Relaxed structures from a DFT study of N at the coincidence interface of Ir(111) with β-Si3N4(0001)

They can include metastable forms and reference structures, such as a clean host or a free molecule. Learned potentials proposed many of the starting structures, and made any amorphous part.

A periodic cell (Ir125N97Si72), relaxed in r2SCAN with the first 67 atoms held:
294
Lattice="13.5935 0 0 -6.7967 11.7723 0 -0.6622 -0.2067 22.9038" pbc="T T T"
Ir -0.175 1.789 1.442
Ir 5.171 1.795 1.435
Ir 10.735 1.868 1.389
Ir 0.954 4.197 1.37
Ir -2.969 6.338 1.383
Ir -3.002 11.196 1.44
Ir -0.253 11.193 1.434
Ir 9.219 4.051 1.47
Ir 7.773 6.46 1.53
Ir -0.32 6.565 1.455
Ir 2.485 6.605 1.521
Ir 5.256 11.116 1.526
Ir -1.621 4.132 1.635
Ir 3.691 4.161 1.587
Ir 6.486 4.155 1.584
Ir -4.312 8.729 1.578
Ir 1.13 8.877 1.57
Ir 3.842 8.855 1.643
Ir -5.702 11.151 1.582
Ir 2.544 11.29 1.57
Ir 2.469 1.737 1.694
Ir 7.839 1.787 1.68
Ir 5.148 6.513 1.658
Ir 6.515 8.815 1.656
Ir -1.596 8.893 1.679
Si 2.797 -0.15 20.997
N 4.523 0.003 20.964
N 11.264 1.145 21
N 2.027 1.412 20.97
N 6.979 1.462 20.963
Si 5.244 1.575 20.997
N 0.154 5.288 21.009
N 8.917 5.367 21.014
N -2.249 8.92 20.965
N 1.953 9.21 21.017
N 6.962 9.413 21.047
Si -1.275 10.36 20.984
Si -1.239 2.528 21.108
Si 9.57 3.732 21.108
N 4.636 4.958 21.062
Si -1.589 5.54 21.111
Si 5.614 6.447 21.135
Si 2.742 7.613 21.112
Si 5.185 9.518 21.121
N -2.284 3.933 21.216
N 4.514 7.858 21.194
N 8.872 -0.081 22.366
Si 10.645 0.282 22.378
Si 7.887 1.444 22.43
Si 1.595 2.211 22.436
N 4.719 2.359 22.413
N 2.426 3.825 22.381
Si 4.23 4.003 22.446
Si 1.222 5.179 22.379
Si 8.481 6.345 22.387
N 6.786 6.453 22.375
N 2.162 6.594 22.355
N -4.546 8.063 22.375
Si -2.733 8.147 22.429
Si -5.604 9.538 22.435
Si 1.342 10.043 22.408
N -0.333 10.408 22.403
N 4.593 10.528 22.363
N -4.419 10.777 22.409
N -0.151 2.511 22.5
N 9.013 2.805 22.5
N -2.12 6.487 22.5
Ir 11.984 1.029 3.637
Ir 1.072 5.697 3.627
Ir 9.279 5.689 3.641
Ir 3.865 0.977 3.739
Ir 6.5 0.976 3.742
Ir 5.147 3.349 3.743
Ir -4.329 10.402 3.744
Ir 1.111 10.449 3.737
Ir -1.619 10.471 3.736
Ir 1.074 0.994 3.8
Ir 9.282 1.037 3.805
Ir -0.254 3.344 3.789
Ir 2.428 3.347 3.83
Ir 7.906 3.368 3.779
Ir 10.626 3.366 3.807
Ir -1.61 5.699 3.781
Ir 3.773 5.714 3.781
Ir 6.525 5.691 3.783
Ir -2.967 8.035 3.8
Ir 7.909 8.034 3.765
Ir -0.245 8.055 3.771
Ir 2.44 8.08 3.771
Ir 5.17 8.069 3.824
Ir 6.553 10.426 3.803
Ir 3.842 10.458 3.763
Ir 7.909 0.233 5.936
Ir -0.248 4.932 5.948
Ir 7.913 4.958 5.945
Ir -4.353 7.275 5.949
Ir -2.984 9.622 5.935
Ir -0.277 0.212 6.015
Ir 2.439 0.219 5.984
Ir 5.168 0.22 5.988
Ir 10.635 0.211 5.985
Ir -1.618 2.553 5.975
Ir 1.083 2.563 6.015
Ir 3.814 2.562 5.973
Ir 6.556 2.575 5.962
Ir 9.272 2.595 6.001
Ir -2.981 4.943 5.977
Ir 2.454 4.934 5.98
Ir 5.161 4.913 5.965
Ir -1.604 7.269 5.953
Ir 1.127 7.282 5.971
Ir 3.801 7.29 6.006
Ir 6.534 7.276 6.009
Ir -5.691 9.633 5.977
Ir -0.261 9.641 5.951
Ir 2.459 9.647 5.969
Ir 5.186 9.639 6.022
Ir 5.2 1.792 8.14
Ir 3.807 4.146 8.143
Ir 6.569 4.162 8.115
Ir -0.244 6.493 8.136
Ir -1.623 8.829 8.117
Ir 1.095 8.848 8.142
Ir -2.979 11.179 8.124
Ir -0.184 11.264 8.144
Ir 2.473 1.767 8.23
Ir 7.922 1.801 8.187
Ir 10.65 1.802 8.219
Ir 1.106 4.149 8.208
Ir -1.591 4.154 8.158
Ir 9.278 4.172 8.204
Ir -3.04 6.54 8.19
Ir 5.154 6.481 8.178
Ir 7.913 6.528 8.244
Ir -4.343 8.836 8.218
Ir 3.793 8.845 8.19
Ir 6.518 8.853 8.222
Ir -5.713 11.222 8.221
Ir 2.479 11.212 8.153
Ir -0.266 1.762 8.262
Ir 2.42 6.493 8.339
Ir 5.174 11.174 8.325
Ir -1.673 5.839 10.249
Ir -1.484 10.411 10.17
Ir 9.287 1.008 10.33
Ir 5.327 3.404 10.293
Ir -0.283 8.035 10.291
Ir 5.084 8.008 10.333
Ir -4.342 10.451 10.337
Ir 3.939 0.841 10.385
Ir -0.213 3.261 10.421
Ir 2.446 3.359 10.412
Ir 7.941 3.371 10.391
Ir 10.69 3.432 10.408
Ir 6.537 5.703 10.381
Ir 1.156 10.399 10.357
Ir 11.895 0.943 10.486
Ir 1.137 1.03 10.507
Ir 6.698 1.004 10.46
Ir 3.805 5.614 10.46
Ir 9.223 5.813 10.499
Ir 7.851 8.114 10.465
Ir 6.572 10.409 10.502
Ir 0.976 5.622 10.563
Ir -2.937 8.188 10.558
Ir 2.306 8.01 10.667
Ir 3.784 10.358 10.67
N 3.996 2.573 11.481
N 2.155 9.66 11.969
Si 9.361 3.746 12.444
N 6.988 9.314 12.384
Si -1.452 10.322 12.437
N 4.27 0.095 12.509
N 11.545 1.086 12.51
N 1.634 1.166 12.524
N 6.679 1.389 12.529
Si -1.193 2.564 12.497
N -2.412 3.856 12.5
N 0.143 5.395 12.513
N 8.974 5.402 12.517
Si -1.582 5.506 12.496
Si 5.771 6.29 12.475
Si 3.22 6.873 12.508
N 4.769 7.808 12.471
N -2.354 8.849 12.48
Si 5.226 9.514 12.454
Si -4.27 11.485 12.466
Si 5.004 1.701 12.642
N 4.254 5.372 12.664
Si 1.523 10.216 13.641
N 9.02 0.058 13.672
N -0.269 10.306 13.745
Si 10.819 0.211 13.781
Si 7.885 1.43 13.776
Si 1.439 2.263 13.825
N 2.181 3.883 13.788
N -4.591 7.84 13.837
Si -5.611 9.257 13.832
N 8.91 2.867 13.869
Si 3.888 4.169 13.925
Si 1.142 5.311 13.873
Si 8.369 6.227 13.875
N -2.108 6.388 13.906
N 2.225 6.723 13.907
Si -2.841 7.988 13.851
N 4.72 10.352 13.887
N -4.585 10.643 13.939
N -0.259 2.604 13.952
N 4.679 2.611 14.038
N 6.619 6.304 13.955
N 1.99 9.307 15.136
N 4.507 0.003 15.242
Si -1.245 10.313 15.241
N 11.295 1.042 15.274
N 1.981 1.421 15.284
N 6.976 1.434 15.297
Si -1.281 2.494 15.332
Si 9.498 3.725 15.301
N -2.333 3.912 15.296
N 8.818 5.349 15.328
N 0.168 5.375 15.327
Si -1.601 5.532 15.332
Si 5.543 6.402 15.338
Si 2.716 7.679 15.262
N 4.492 7.843 15.251
N -2.281 8.87 15.279
N 6.974 9.267 15.286
Si 5.219 9.465 15.304
Si -4.071 11.579 15.301
Si 5.223 1.643 15.368
N 4.469 5 15.359
Si 1.522 10.149 16.637
N 9.036 -0.006 16.675
Si 10.799 0.182 16.706
Si 7.992 1.427 16.709
Si 1.505 2.307 16.715
N 2.228 3.935 16.735
Si 1.186 5.38 16.734
Si 8.312 6.223 16.743
N 2.203 6.844 16.722
N -4.563 7.846 16.733
Si -2.797 8.032 16.721
Si -5.613 9.277 16.724
N -0.245 10.305 16.671
N 4.734 10.335 16.739
N -4.578 10.725 16.735
N -0.266 2.475 16.758
N 4.737 2.509 16.787
N 9.016 2.875 16.75
Si 3.992 4.123 16.778
N -2.072 6.41 16.764
N 6.54 6.399 16.769
N 4.512 -0.001 18.129
N 11.313 1.039 18.15
N -2.272 8.886 18.146
N 2.007 9.288 18.107
Si -1.237 10.334 18.123
N 1.997 1.439 18.151
N 7.007 1.446 18.154
Si 5.234 1.621 18.184
Si -1.252 2.487 18.197
Si 9.536 3.74 18.19
N -2.293 3.925 18.218
N 4.516 4.983 18.206
N 0.197 5.391 18.174
N 8.794 5.352 18.177
Si -1.572 5.547 18.202
Si 5.552 6.428 18.212
Si 2.738 7.67 18.169
N 4.503 7.855 18.197
N 6.988 9.307 18.171
Si 5.219 9.476 18.189
Si -4.057 11.588 18.154
N 9.05 -0.004 19.616
Si 10.813 0.192 19.588
Si 8.015 1.442 19.578
Si 1.515 2.316 19.583
N -0.257 2.479 19.637
N 4.741 2.498 19.602
N 9.039 2.893 19.638
N 2.248 3.941 19.647
Si 4.028 4.12 19.635
Si 1.197 5.378 19.599
Si 8.317 6.228 19.605
N -2.052 6.413 19.642
N 6.558 6.431 19.636
N 2.244 6.806 19.608
N -4.562 7.856 19.638
Si -2.788 8.031 19.581
Si -5.609 9.308 19.609
Si 1.521 10.138 19.565
N -0.238 10.326 19.555
N 4.724 10.343 19.619
N -4.558 10.733 19.586

A periodic cell (Ir124N97Si72), relaxed in r2SCAN with the first 67 atoms held:
293
Lattice="13.5935 0 0 -6.7967 11.7723 0 -0.6622 -0.2067 22.9038" pbc="T T T"
Ir -0.175 1.789 1.442
Ir 5.171 1.795 1.435
Ir 10.735 1.868 1.389
Ir 0.954 4.197 1.37
Ir -2.969 6.338 1.383
Ir -3.002 11.196 1.44
Ir -0.253 11.193 1.434
Ir 9.219 4.051 1.47
Ir 7.773 6.46 1.53
Ir -0.32 6.565 1.455
Ir 2.485 6.605 1.521
Ir 5.256 11.116 1.526
Ir -1.621 4.132 1.635
Ir 3.691 4.161 1.587
Ir 6.486 4.155 1.584
Ir -4.312 8.729 1.578
Ir 1.13 8.877 1.57
Ir 3.842 8.855 1.643
Ir -5.702 11.151 1.582
Ir 2.544 11.29 1.57
Ir 2.469 1.737 1.694
Ir 7.839 1.787 1.68
Ir 5.148 6.513 1.658
Ir 6.515 8.815 1.656
Ir -1.596 8.893 1.679
Si 2.797 -0.15 20.997
N 4.523 0.003 20.964
N 11.264 1.145 21
N 2.027 1.412 20.97
N 6.979 1.462 20.963
Si 5.244 1.575 20.997
N 0.154 5.288 21.009
N 8.917 5.367 21.014
N -2.249 8.92 20.965
N 1.953 9.21 21.017
N 6.962 9.413 21.047
Si -1.275 10.36 20.984
Si -1.239 2.528 21.108
Si 9.57 3.732 21.108
N 4.636 4.958 21.062
Si -1.589 5.54 21.111
Si 5.614 6.447 21.135
Si 2.742 7.613 21.112
Si 5.185 9.518 21.121
N -2.284 3.933 21.216
N 4.514 7.858 21.194
N 8.872 -0.081 22.366
Si 10.645 0.282 22.378
Si 7.887 1.444 22.43
Si 1.595 2.211 22.436
N 4.719 2.359 22.413
N 2.426 3.825 22.381
Si 4.23 4.003 22.446
Si 1.222 5.179 22.379
Si 8.481 6.345 22.387
N 6.786 6.453 22.375
N 2.162 6.594 22.355
N -4.546 8.063 22.375
Si -2.733 8.147 22.429
Si -5.604 9.538 22.435
Si 1.342 10.043 22.408
N -0.333 10.408 22.403
N 4.593 10.528 22.363
N -4.419 10.777 22.409
N -0.151 2.511 22.5
N 9.013 2.805 22.5
N -2.12 6.487 22.5
Ir 11.984 1.028 3.649
Ir 1.077 5.69 3.631
Ir 9.28 5.683 3.646
Ir 3.865 0.969 3.742
Ir 6.5 0.969 3.745
Ir 5.151 3.343 3.749
Ir -4.327 10.388 3.745
Ir 1.112 10.441 3.74
Ir -1.619 10.462 3.744
Ir 1.077 0.985 3.797
Ir 9.28 1.032 3.807
Ir -0.256 3.343 3.791
Ir 2.432 3.339 3.832
Ir 7.909 3.366 3.79
Ir 10.626 3.363 3.811
Ir -1.607 5.695 3.79
Ir 3.778 5.708 3.783
Ir 6.533 5.683 3.789
Ir -2.963 8.028 3.81
Ir -0.249 8.046 3.774
Ir 7.922 8.017 3.788
Ir 2.433 8.067 3.787
Ir 5.176 8.059 3.823
Ir 3.845 10.448 3.76
Ir 6.557 10.417 3.803
Ir 7.912 0.223 5.938
Ir -0.267 0.197 6.018
Ir 2.445 0.206 5.976
Ir 5.172 0.215 5.993
Ir 10.638 0.193 5.975
Ir -1.618 2.537 5.982
Ir 1.085 2.553 6.009
Ir 3.818 2.556 5.978
Ir 6.552 2.565 5.974
Ir 9.275 2.584 6.012
Ir -2.973 4.931 5.992
Ir -0.243 4.913 5.975
Ir 2.454 4.929 5.973
Ir 5.16 4.902 5.972
Ir 7.899 4.935 5.993
Ir -1.596 7.25 5.971
Ir -4.34 7.259 5.979
Ir 1.118 7.265 5.995
Ir 3.809 7.276 6.013
Ir 6.536 7.26 6.017
Ir -5.683 9.62 5.985
Ir -2.98 9.616 5.962
Ir -0.259 9.628 5.96
Ir 2.466 9.637 5.97
Ir 5.19 9.626 6.023
Ir -1.611 8.797 8.144
Ir 1.102 8.845 8.135
Ir -2.971 11.177 8.134
Ir 2.484 11.201 8.145
Ir -0.186 11.257 8.144
Ir 2.481 1.75 8.226
Ir 5.198 1.786 8.179
Ir 7.921 1.797 8.192
Ir 10.656 1.779 8.221
Ir 3.806 4.137 8.179
Ir 6.55 4.135 8.184
Ir -1.596 4.156 8.18
Ir 1.092 4.153 8.207
Ir 9.292 4.159 8.215
Ir -2.976 6.499 8.208
Ir -0.278 6.459 8.214
Ir 5.167 6.46 8.187
Ir -4.323 8.813 8.247
Ir 3.799 8.831 8.192
Ir 6.532 8.836 8.219
Ir -5.698 11.21 8.226
Ir -0.261 1.745 8.254
Ir 2.43 6.489 8.338
Ir 7.927 6.509 8.278
Ir 5.181 11.165 8.32
Ir -1.479 10.423 10.182
Ir 9.299 0.986 10.332
Ir 2.47 3.321 10.333
Ir -0.242 8.05 10.28
Ir 5.091 7.995 10.331
Ir 3.931 0.915 10.395
Ir 6.715 1 10.447
Ir -0.213 3.254 10.401
Ir 5.219 3.292 10.411
Ir 7.967 3.38 10.407
Ir 10.704 3.393 10.353
Ir 6.536 5.686 10.403
Ir -4.331 10.447 10.359
Ir 1.158 10.393 10.355
Ir 11.911 0.937 10.49
Ir 1.178 1.05 10.49
Ir 0.976 5.626 10.473
Ir 3.794 5.555 10.478
Ir 9.272 5.791 10.503
Ir 7.811 8.112 10.48
Ir 6.59 10.417 10.493
Ir 2.328 8.001 10.638
Ir -2.875 8.226 10.571
Ir 3.797 10.354 10.66
N -2.6 6.436 11.229
N 2.16 9.664 11.966
Si 5.151 1.86 12.419
Si 9.347 3.764 12.439
N -2.42 3.948 12.404
N 0.004 5.539 12.394
N 6.99 9.332 12.361
Si 5.228 9.54 12.444
N 4.308 0.225 12.49
N 11.537 1.147 12.504
N 1.675 1.253 12.495
N 6.786 1.36 12.509
Si -1.207 2.637 12.476
Si -1.722 5.627 12.481
Si 5.772 6.32 12.478
Si 3.215 6.925 12.5
N 4.771 7.837 12.468
N -2.331 8.942 12.525
Si -1.443 10.42 12.452
Si -4.219 11.571 12.455
N 4.233 5.426 12.645
N 8.906 5.385 12.553
Si 1.532 10.237 13.64
N 9.057 0.064 13.676
N 2.131 3.963 13.7
Si 10.841 0.241 13.777
Si 7.939 1.434 13.775
Si 1.427 2.329 13.8
Si 1.049 5.393 13.775
N -4.593 7.878 13.821
Si -5.606 9.302 13.811
N -0.255 10.364 13.756
N -0.274 2.657 13.934
N 4.663 2.665 13.879
N 8.956 2.871 13.872
Si 3.854 4.219 13.877
Si 8.36 6.257 13.885
N 2.178 6.777 13.866
Si -2.843 8.049 13.869
N 4.741 10.384 13.876
N -4.592 10.704 13.906
N 6.608 6.343 13.963
N -2.137 6.439 13.954
N 1.985 9.331 15.136
N 4.498 0.041 15.208
Si 2.696 7.703 15.246
N 4.476 7.866 15.236
Si -1.247 10.357 15.242
N 11.306 1.065 15.273
N 1.976 1.474 15.257
N 6.972 1.472 15.261
Si 5.208 1.686 15.26
Si -1.286 2.528 15.325
Si 9.498 3.753 15.3
N -2.337 3.944 15.292
N 4.444 5.024 15.329
N 0.151 5.417 15.287
N 8.806 5.374 15.335
Si -1.614 5.565 15.342
Si 5.527 6.426 15.333
N -2.29 8.918 15.3
N 6.975 9.298 15.27
Si 5.218 9.488 15.294
Si -4.078 11.624 15.28
Si 1.517 10.173 16.635
N 9.029 0.02 16.663
Si 10.796 0.203 16.7
Si 7.978 1.455 16.689
Si 1.497 2.334 16.703
N 4.732 2.528 16.719
N 9.011 2.896 16.744
N 2.217 3.958 16.706
Si 3.982 4.141 16.749
Si 1.175 5.402 16.699
Si 8.301 6.244 16.746
N 2.192 6.863 16.705
N -4.57 7.869 16.73
Si -2.802 8.057 16.728
Si -5.616 9.303 16.711
N -0.249 10.336 16.673
N 4.728 10.352 16.732
N -4.588 10.759 16.713
N -0.272 2.501 16.752
N -2.078 6.434 16.779
N 6.527 6.416 16.765
N 4.504 0.017 18.113
N 11.311 1.05 18.148
N 1.994 1.458 18.138
N 6.998 1.466 18.137
Si 5.225 1.64 18.141
N 2.001 9.302 18.102
Si -1.242 10.353 18.123
Si -4.063 11.606 18.142
Si -1.256 2.501 18.195
Si 9.529 3.753 18.187
N -2.297 3.938 18.217
N 4.51 4.988 18.19
N 0.196 5.401 18.156
N 8.786 5.365 18.176
Si -1.574 5.56 18.203
Si 5.543 6.436 18.209
Si 2.73 7.682 18.159
N 4.496 7.866 18.19
N -2.277 8.904 18.154
N 6.985 9.323 18.162
Si 5.214 9.487 18.182
N 9.045 0.004 19.61
Si 10.81 0.198 19.585
Si 8.006 1.451 19.567
Si 1.514 2.322 19.581
N -0.258 2.485 19.635
N 4.741 2.5 19.584
N 9.034 2.9 19.634
N 2.247 3.947 19.64
Si 4.028 4.122 19.625
Si 1.194 5.383 19.587
Si 8.313 6.234 19.607
N -2.051 6.419 19.646
N 6.552 6.435 19.633
N 2.24 6.814 19.6
N -4.565 7.863 19.638
Si -2.791 8.036 19.582
Si -5.612 9.317 19.602
Si 1.518 10.145 19.564
N -0.241 10.336 19.555
N 4.721 10.348 19.618
N -4.561 10.744 19.576

A periodic cell (Ir125N97Si72), relaxed in r2SCAN with the first 67 atoms held:
294
Lattice="13.5935 0 0 -6.7967 11.7723 0 -0.6622 -0.2067 22.9038" pbc="T T T"
Ir -0.175 1.789 1.442
Ir 5.171 1.795 1.435
Ir 10.735 1.868 1.389
Ir 0.954 4.197 1.37
Ir -2.969 6.338 1.383
Ir -3.002 11.196 1.44
Ir -0.253 11.193 1.434
Ir 9.219 4.051 1.47
Ir 7.773 6.46 1.53
Ir -0.32 6.565 1.455
Ir 2.485 6.605 1.521
Ir 5.256 11.116 1.526
Ir -1.621 4.132 1.635
Ir 3.691 4.161 1.587
Ir 6.486 4.155 1.584
Ir -4.312 8.729 1.578
Ir 1.13 8.877 1.57
Ir 3.842 8.855 1.643
Ir -5.702 11.151 1.582
Ir 2.544 11.29 1.57
Ir 2.469 1.737 1.694
Ir 7.839 1.787 1.68
Ir 5.148 6.513 1.658
Ir 6.515 8.815 1.656
Ir -1.596 8.893 1.679
Si 2.797 -0.15 20.997
N 4.523 0.003 20.964
N 11.264 1.145 21
N 2.027 1.412 20.97
N 6.979 1.462 20.963
Si 5.244 1.575 20.997
N 0.154 5.288 21.009
N 8.917 5.367 21.014
N -2.249 8.92 20.965
N 1.953 9.21 21.017
N 6.962 9.413 21.047
Si -1.275 10.36 20.984
Si -1.239 2.528 21.108
Si 9.57 3.732 21.108
N 4.636 4.958 21.062
Si -1.589 5.54 21.111
Si 5.614 6.447 21.135
Si 2.742 7.613 21.112
Si 5.185 9.518 21.121
N -2.284 3.933 21.216
N 4.514 7.858 21.194
N 8.872 -0.081 22.366
Si 10.645 0.282 22.378
Si 7.887 1.444 22.43
Si 1.595 2.211 22.436
N 4.719 2.359 22.413
N 2.426 3.825 22.381
Si 4.23 4.003 22.446
Si 1.222 5.179 22.379
Si 8.481 6.345 22.387
N 6.786 6.453 22.375
N 2.162 6.594 22.355
N -4.546 8.063 22.375
Si -2.733 8.147 22.429
Si -5.604 9.538 22.435
Si 1.342 10.043 22.408
N -0.333 10.408 22.403
N 4.593 10.528 22.363
N -4.419 10.777 22.409
N -0.151 2.511 22.5
N 9.013 2.805 22.5
N -2.12 6.487 22.5
Ir 11.984 1.021 3.63
Ir 1.076 5.69 3.63
Ir 9.276 5.683 3.644
Ir 3.865 0.97 3.739
Ir 6.498 0.972 3.744
Ir 5.151 3.344 3.748
Ir -4.328 10.389 3.742
Ir 1.11 10.444 3.738
Ir -1.621 10.467 3.737
Ir 1.077 0.985 3.8
Ir 9.279 1.031 3.807
Ir -0.255 3.336 3.777
Ir 2.433 3.338 3.829
Ir 7.904 3.365 3.786
Ir 10.621 3.358 3.802
Ir -1.61 5.696 3.773
Ir 3.78 5.709 3.781
Ir 6.532 5.684 3.789
Ir -2.967 8.032 3.806
Ir -0.248 8.047 3.767
Ir 7.912 8.026 3.766
Ir 2.443 8.078 3.76
Ir 5.175 8.059 3.829
Ir 3.843 10.449 3.76
Ir 6.557 10.417 3.803
Ir 7.909 0.225 5.935
Ir -1.618 2.524 5.948
Ir -1.604 7.258 5.941
Ir -0.259 9.634 5.944
Ir -0.272 0.195 6.012
Ir 2.444 0.203 5.975
Ir 5.17 0.214 5.991
Ir 10.636 0.194 5.977
Ir 1.087 2.549 6.004
Ir 3.816 2.552 5.978
Ir 6.547 2.565 5.973
Ir 9.267 2.579 6.004
Ir -2.986 4.928 5.964
Ir -0.234 4.906 5.951
Ir 2.459 4.928 5.964
Ir 5.158 4.902 5.972
Ir 7.89 4.934 5.99
Ir -4.355 7.261 5.959
Ir 1.14 7.271 5.953
Ir 3.808 7.275 6.012
Ir 6.535 7.262 6.016
Ir -5.689 9.619 5.983
Ir -2.989 9.622 5.955
Ir 2.464 9.635 5.962
Ir 5.188 9.626 6.022
Ir -1.603 4.099 8.098
Ir -0.232 6.506 8.083
Ir -1.617 8.83 8.115
Ir 1.1 8.835 8.12
Ir -2.974 11.175 8.135
Ir -0.189 11.246 8.142
Ir 2.48 11.197 8.145
Ir -0.264 1.739 8.249
Ir 2.475 1.75 8.23
Ir 5.195 1.782 8.178
Ir 7.914 1.791 8.189
Ir 10.653 1.781 8.213
Ir 1.107 4.14 8.189
Ir 3.803 4.133 8.177
Ir 6.542 4.132 8.185
Ir 9.267 4.147 8.191
Ir -3.003 6.514 8.15
Ir 5.165 6.457 8.19
Ir -4.326 8.812 8.239
Ir 3.798 8.834 8.192
Ir 6.522 8.837 8.226
Ir -5.703 11.208 8.226
Ir 2.43 6.479 8.338
Ir 7.928 6.512 8.271
Ir 5.175 11.161 8.322
Ir -1.53 5.68 10.127
Ir -1.474 10.413 10.187
Ir 9.293 0.985 10.321
Ir 2.465 3.328 10.331
Ir -0.256 8.018 10.262
Ir 5.077 7.992 10.338
Ir 1.157 10.382 10.35
Ir 3.921 0.915 10.392
Ir 6.712 0.981 10.447
Ir -0.244 3.278 10.4
Ir 5.206 3.285 10.408
Ir 7.952 3.364 10.399
Ir 10.676 3.386 10.401
Ir 6.54 5.691 10.403
Ir -4.34 10.448 10.361
Ir 11.904 0.936 10.492
Ir 1.168 1.055 10.488
Ir 3.808 5.556 10.469
Ir 7.812 8.118 10.479
Ir 6.582 10.428 10.503
Ir 1.002 5.618 10.623
Ir 9.191 5.784 10.569
Ir 2.326 8.001 10.645
Ir -2.914 8.282 10.658
Ir 3.793 10.357 10.669
N -2.742 6.477 11.455
N 2.16 9.659 11.965
Si 5.16 1.863 12.418
N 6.987 9.322 12.365
Si 5.225 9.53 12.45
N 4.306 0.232 12.489
N 11.559 1.132 12.511
N 1.676 1.258 12.496
N 6.793 1.353 12.51
Si -1.202 2.631 12.489
Si 9.338 3.732 12.466
N -2.438 3.924 12.493
N 0.03 5.552 12.533
Si 5.765 6.318 12.485
Si 3.201 6.903 12.506
N 4.758 7.829 12.474
Si -1.445 10.433 12.463
Si -4.222 11.573 12.457
N 8.826 5.332 12.581
N 4.234 5.414 12.646
Si -1.707 5.594 12.604
N -2.354 8.97 12.572
Si 1.536 10.228 13.647
N 9.063 0.052 13.681
N 2.15 3.951 13.747
Si 10.848 0.234 13.781
Si 7.938 1.415 13.787
Si 1.434 2.324 13.813
N -4.596 7.864 13.832
Si -5.607 9.296 13.814
N -0.252 10.362 13.765
N -0.266 2.652 13.947
N 4.681 2.662 13.884
N 8.953 2.847 13.898
Si 3.87 4.211 13.889
Si 1.088 5.382 13.859
Si 8.343 6.247 13.906
N 2.207 6.766 13.904
Si -2.85 8.051 13.908
N 4.744 10.376 13.883
N -4.596 10.703 13.908
N -2.135 6.445 14.036
N 6.597 6.351 13.973
N 1.989 9.326 15.145
N 4.499 0.036 15.211
N 11.311 1.061 15.277
N 1.982 1.466 15.267
N 6.973 1.456 15.27
Si 5.212 1.679 15.264
Si -1.279 2.522 15.335
Si 9.502 3.744 15.315
N -2.331 3.941 15.32
N 4.454 5.021 15.339
N 0.162 5.407 15.346
N 8.8 5.362 15.348
Si 5.527 6.428 15.346
Si 2.71 7.704 15.268
N 4.485 7.869 15.257
N -2.292 8.923 15.327
N 6.981 9.296 15.275
Si 5.225 9.487 15.302
Si -1.244 10.356 15.252
Si -4.077 11.617 15.284
Si -1.602 5.561 15.402
Si 1.521 10.171 16.642
N 9.034 0.017 16.669
Si 10.799 0.202 16.703
Si 7.981 1.448 16.697
Si 1.504 2.33 16.712
N 4.738 2.524 16.722
N 2.227 3.954 16.729
Si 1.189 5.398 16.74
N 2.204 6.86 16.726
N -4.566 7.864 16.74
Si -2.8 8.056 16.75
Si -5.612 9.299 16.716
N -0.244 10.334 16.682
N 4.733 10.352 16.738
N -4.585 10.755 16.718
N -0.265 2.495 16.761
N 9.014 2.889 16.756
Si 3.99 4.137 16.758
Si 8.303 6.239 16.757
N -2.075 6.436 16.82
N 6.531 6.417 16.774
N 4.507 0.015 18.116
N 1.998 1.454 18.144
N 7 1.462 18.142
Si 5.228 1.637 18.144
N 2.006 9.302 18.109
Si -1.24 10.353 18.129
Si -4.06 11.603 18.146
N 11.313 1.05 18.151
Si -1.252 2.498 18.201
Si 9.533 3.75 18.195
N -2.293 3.935 18.231
N 4.517 4.986 18.196
N 0.2 5.399 18.182
N 8.789 5.361 18.184
Si -1.569 5.556 18.23
Si 5.546 6.436 18.215
Si 2.737 7.684 18.172
N 4.501 7.867 18.201
N -2.276 8.907 18.168
N 6.988 9.322 18.165
Si 5.218 9.488 18.187
N 9.047 0.004 19.613
Si 10.811 0.198 19.586
Si 8.008 1.449 19.571
Si 1.517 2.321 19.583
N -0.255 2.483 19.639
N 4.743 2.499 19.585
N 9.035 2.898 19.639
N 2.251 3.945 19.648
Si 4.032 4.12 19.628
Si 1.202 5.381 19.602
Si 8.314 6.233 19.611
N 6.555 6.436 19.637
N 2.245 6.812 19.608
N -4.565 7.862 19.641
Si -2.793 8.037 19.589
Si -5.611 9.316 19.605
Si 1.52 10.146 19.568
N -0.238 10.337 19.559
N 4.723 10.349 19.62
N -4.559 10.742 19.579
N -2.054 6.421 19.66
